Relaxed structures: MoPd8

In MoPd8, a fraction x of the Pd atoms was replaced by Rh. Every composition used one cell of 9 atoms with 8 of these sites, and the atoms and the lattice relaxed.

MoPd7Rh (Fmm2), relaxed in PBEsol:
{"group": "Fmm2", "cell": {"a": 3.839, "b": 11.653, "c": 11.616}, "sites": [["Mo", "4a", 0, 0, 0.9928], ["Pd", "4a", 0, 0, 0.664], ["Pd", "8c", 0, 0.1633, 0.1656], ["Pd", "8c", 0, 0.1636, 0.5007], ["Pd", "8c", 0, 0.1645, 0.8341], ["Rh", "4a", 0, 0, 0.3426]]}

MoPd3Rh5 (Imm2), relaxed in PBEsol:
{"group": "Imm2", "cell": {"a": 3.808, "b": 8.133, "c": 8.11}, "sites": [["Mo", "2a", 0, 0, 0.0044], ["Pd", "2a", 0, 0, 0.3325], ["Pd", "4d", 0, 0.3353, 0.3346], ["Rh", "2a", 0, 0, 0.6669], ["Rh", "4d", 0, 0.3298, 0.0025], ["Rh", "4d", 0, 0.3375, 0.661]]}

MoPdRh7 (Imm2), relaxed in PBEsol:
{"group": "Imm2", "cell": {"a": 3.801, "b": 8.075, "c": 8.074}, "sites": [["Mo", "2a", 0, 0, 0.996], ["Pd", "2a", 0, 0, 0.3325], ["Rh", "2a", 0, 0, 0.6706], ["Rh", "4d", 0, 0.3286, 0.0027], ["Rh", "4d", 0, 0.3352, 0.6615], ["Rh", "4d", 0, 0.3387, 0.3363]]}
